Relaxed structures from a DFT study of NO adsorbed on N/Ti-terminated TiN(100)

They can include metastable forms and reference structures, such as a clean host or a free molecule. Learned potentials proposed many of the starting structures, and made any amorphous part.

A slab (N49OTi48), relaxed in rev-vdW-DF2 with the first 48 atoms held:
98
Lattice="10.7848 0 0 -4.148 9.9552 0 0 0 22.5" pbc="T T F"
N 0.01 0 6
Ti 2.084 0.415 6
N 4.158 0.83 6
Ti 6.232 1.244 6
N 8.306 1.659 6
Ti -0.405 2.074 6
N 1.669 2.489 6
Ti 3.743 2.904 6
N 5.817 3.318 6
Ti 7.891 3.733 6
N -0.82 4.148 6
Ti 1.254 4.563 6
N 3.328 4.978 6
Ti 5.402 5.392 6
N 7.476 5.807 6
Ti -1.234 6.222 6
N 0.84 6.637 6
Ti 2.914 7.052 6
N 4.988 7.466 6
Ti 7.062 7.881 6
N -1.649 8.296 6
Ti 0.425 8.711 6
N 2.499 9.126 6
Ti 4.573 9.54 6
Ti 0.01 0 8.115
N 2.084 0.415 8.115
Ti 4.158 0.83 8.115
N 6.232 1.244 8.115
Ti 8.306 1.659 8.115
N -0.405 2.074 8.115
Ti 1.669 2.489 8.115
N 3.743 2.904 8.115
Ti 5.817 3.318 8.115
N 7.891 3.733 8.115
Ti -0.82 4.148 8.115
N 1.254 4.563 8.115
Ti 3.328 4.978 8.115
N 5.402 5.392 8.115
Ti 7.476 5.807 8.115
N -1.234 6.222 8.115
Ti 0.84 6.637 8.115
N 2.914 7.052 8.115
Ti 4.988 7.466 8.115
N 7.062 7.881 8.115
Ti -1.649 8.296 8.115
N 0.425 8.711 8.115
Ti 2.499 9.126 8.115
N 4.573 9.54 8.115
Ti 2.087 0.423 10.219
N 4.158 0.83 10.242
Ti 6.229 1.236 10.219
N 8.305 1.665 10.244
Ti -0.402 2.087 10.214
N 1.668 2.49 10.24
Ti 3.737 2.898 10.219
Ti 7.888 3.774 10.235
Ti 1.244 4.555 10.214
N 3.334 4.979 10.244
Ti 5.442 5.405 10.235
N 7.476 5.807 10.241
Ti -1.274 6.209 10.235
N 0.834 6.635 10.244
Ti 2.924 7.059 10.214
Ti 7.065 7.84 10.235
Ti 0.431 8.717 10.219
N 2.5 9.125 10.24
Ti 4.57 9.527 10.214
N -4.137 9.95 10.244
N 5.817 3.319 10.252
N -0.824 4.151 10.25
N 4.992 7.463 10.251
N -1.65 8.296 10.252
Ti 0.01 0.002 12.232
Ti 4.158 0.83 12.237
Ti 8.306 1.658 12.232
Ti 1.668 2.489 12.235
Ti 5.81 3.308 12.242
Ti -0.814 4.144 12.244
Ti 3.327 4.977 12.232
Ti 0.841 6.637 12.232
Ti 4.981 7.471 12.244
Ti -1.642 8.306 12.242
Ti 2.499 9.125 12.235
N 5.354 5.38 12.35
N 7.054 7.931 12.35
N 2.083 0.417 12.383
N 6.233 1.242 12.384
N -0.406 2.074 12.38
N 3.741 2.903 12.384
N 7.899 3.684 12.35
N 1.254 4.564 12.38
N -1.186 6.234 12.351
N 2.914 7.05 12.38
N 0.427 8.711 12.384
N 4.574 9.54 12.38
Ti 7.476 5.807 12.527
N 7.468 5.81 14.382
O 7.457 5.813 15.581

A slab (N49OTi48), relaxed in rev-vdW-DF2 with the first 48 atoms held:
98
Lattice="10.7848 0 0 -4.148 9.9552 0 0 0 22.5" pbc="T T F"
N 0.01 0 6
Ti 2.084 0.415 6
N 4.158 0.83 6
Ti 6.232 1.244 6
N 8.306 1.659 6
Ti -0.405 2.074 6
N 1.669 2.489 6
Ti 3.743 2.904 6
N 5.817 3.318 6
Ti 7.891 3.733 6
N -0.82 4.148 6
Ti 1.254 4.563 6
N 3.328 4.978 6
Ti 5.402 5.392 6
N 7.476 5.807 6
Ti -1.234 6.222 6
N 0.84 6.637 6
Ti 2.914 7.052 6
N 4.988 7.466 6
Ti 7.062 7.881 6
N -1.649 8.296 6
Ti 0.425 8.711 6
N 2.499 9.126 6
Ti 4.573 9.54 6
Ti 0.01 0 8.115
N 2.084 0.415 8.115
Ti 4.158 0.83 8.115
N 6.232 1.244 8.115
Ti 8.306 1.659 8.115
N -0.405 2.074 8.115
Ti 1.669 2.489 8.115
N 3.743 2.904 8.115
Ti 5.817 3.318 8.115
N 7.891 3.733 8.115
Ti -0.82 4.148 8.115
N 1.254 4.563 8.115
Ti 3.328 4.978 8.115
N 5.402 5.392 8.115
Ti 7.476 5.807 8.115
N -1.234 6.222 8.115
Ti 0.84 6.637 8.115
N 2.914 7.052 8.115
Ti 4.988 7.466 8.115
N 7.062 7.881 8.115
Ti -1.649 8.296 8.115
N 0.425 8.711 8.115
Ti 2.499 9.126 8.115
N 4.573 9.54 8.115
Ti 2.082 0.395 10.218
Ti 6.234 1.265 10.215
N 8.304 1.661 10.24
Ti -0.413 2.063 10.222
N 1.669 2.486 10.246
Ti 3.743 2.941 10.223
N 5.809 3.324 10.246
Ti 7.873 3.723 10.215
N -0.82 4.147 10.243
Ti 1.287 4.595 10.217
Ti 5.367 5.378 10.223
Ti -1.196 6.236 10.22
Ti 2.896 7.009 10.217
N 4.99 7.468 10.246
Ti 7.079 7.891 10.218
N -1.64 8.29 10.247
Ti 0.427 8.671 10.22
N 2.499 9.127 10.244
Ti 4.579 9.552 10.222
N -4.136 9.954 10.24
N 4.158 0.828 10.251
N 3.328 4.978 10.272
N 7.478 5.807 10.25
N 0.846 6.633 10.274
Ti 4.159 0.828 12.232
Ti 8.302 1.662 12.236
Ti 1.664 2.465 12.228
Ti 5.809 3.324 12.242
Ti -0.826 4.146 12.228
Ti 7.477 5.806 12.232
Ti 5.008 7.48 12.228
Ti -1.639 8.289 12.245
Ti 2.5 9.133 12.228
Ti -4.135 9.954 12.236
N 1.189 4.503 12.256
N 2.943 7.135 12.256
N 2.092 0.41 12.384
N 6.227 1.247 12.38
N -0.407 2.069 12.38
N 3.743 2.879 12.374
N 7.887 3.737 12.38
N 5.426 5.402 12.374
N -1.231 6.215 12.382
N 7.069 7.876 12.385
N 0.432 8.71 12.382
N 4.576 9.545 12.38
Ti 3.282 5.008 12.546
Ti 0.874 6.615 12.489
N 2.487 5.538 14.137
O 1.424 6.248 14.392

A slab (N49OTi48), relaxed in rev-vdW-DF2 with the first 48 atoms held:
98
Lattice="10.7848 0 0 -4.148 9.9552 0 0 0 22.5" pbc="T T F"
N 0.01 0 6
Ti 2.084 0.415 6
N 4.158 0.83 6
Ti 6.232 1.244 6
N 8.306 1.659 6
Ti -0.405 2.074 6
N 1.669 2.489 6
Ti 3.743 2.904 6
N 5.817 3.318 6
Ti 7.891 3.733 6
N -0.82 4.148 6
Ti 1.254 4.563 6
N 3.328 4.978 6
Ti 5.402 5.392 6
N 7.476 5.807 6
Ti -1.234 6.222 6
N 0.84 6.637 6
Ti 2.914 7.052 6
N 4.988 7.466 6
Ti 7.062 7.881 6
N -1.649 8.296 6
Ti 0.425 8.711 6
N 2.499 9.126 6
Ti 4.573 9.54 6
Ti 0.01 0 8.115
N 2.084 0.415 8.115
Ti 4.158 0.83 8.115
N 6.232 1.244 8.115
Ti 8.306 1.659 8.115
N -0.405 2.074 8.115
Ti 1.669 2.489 8.115
N 3.743 2.904 8.115
Ti 5.817 3.318 8.115
N 7.891 3.733 8.115
Ti -0.82 4.148 8.115
N 1.254 4.563 8.115
Ti 3.328 4.978 8.115
N 5.402 5.392 8.115
Ti 7.476 5.807 8.115
N -1.234 6.222 8.115
Ti 0.84 6.637 8.115
N 2.914 7.052 8.115
Ti 4.988 7.466 8.115
N 7.062 7.881 8.115
Ti -1.649 8.296 8.115
N 0.425 8.711 8.115
Ti 2.499 9.126 8.115
N 4.573 9.54 8.115
Ti 2.086 0.417 10.216
N 4.159 0.826 10.244
Ti 6.237 1.216 10.224
Ti -0.402 2.077 10.223
N 1.668 2.498 10.244
Ti 3.742 2.898 10.207
N 5.819 3.311 10.246
Ti 7.893 3.737 10.223
Ti 1.247 4.59 10.223
N 3.329 4.981 10.242
Ti 5.404 5.395 10.216
N 7.485 5.809 10.244
Ti -1.206 6.226 10.223
Ti 2.889 7.081 10.217
N 4.984 7.466 10.244
Ti 7.057 7.878 10.207
N -1.647 8.298 10.242
Ti 0.461 8.699 10.217
Ti 4.544 9.534 10.224
N -4.145 9.954 10.246
N 8.307 1.66 10.251
N -0.818 4.15 10.251
N 0.842 6.641 10.273
N 2.499 9.126 10.273
Ti 0.016 0.003 12.234
Ti 4.149 0.846 12.229
Ti 8.305 1.658 12.244
Ti 1.667 2.482 12.231
Ti 5.817 3.325 12.234
Ti -0.814 4.157 12.246
Ti 3.329 4.97 12.228
Ti 7.471 5.803 12.231
Ti 5.007 7.464 12.229
Ti -1.657 8.293 12.228
N 2.969 6.986 12.255
N 0.343 8.737 12.255
N 2.08 0.42 12.379
N 6.228 1.264 12.375
N -0.404 2.076 12.384
N 3.745 2.904 12.377
N 7.893 3.735 12.384
N 1.257 4.566 12.383
N 5.409 5.391 12.379
N -1.232 6.225 12.383
N 7.061 7.883 12.377
N 4.593 9.544 12.375
Ti 0.863 6.672 12.499
Ti 2.466 9.077 12.549
N 1.935 8.279 14.136
O 1.225 7.215 14.396
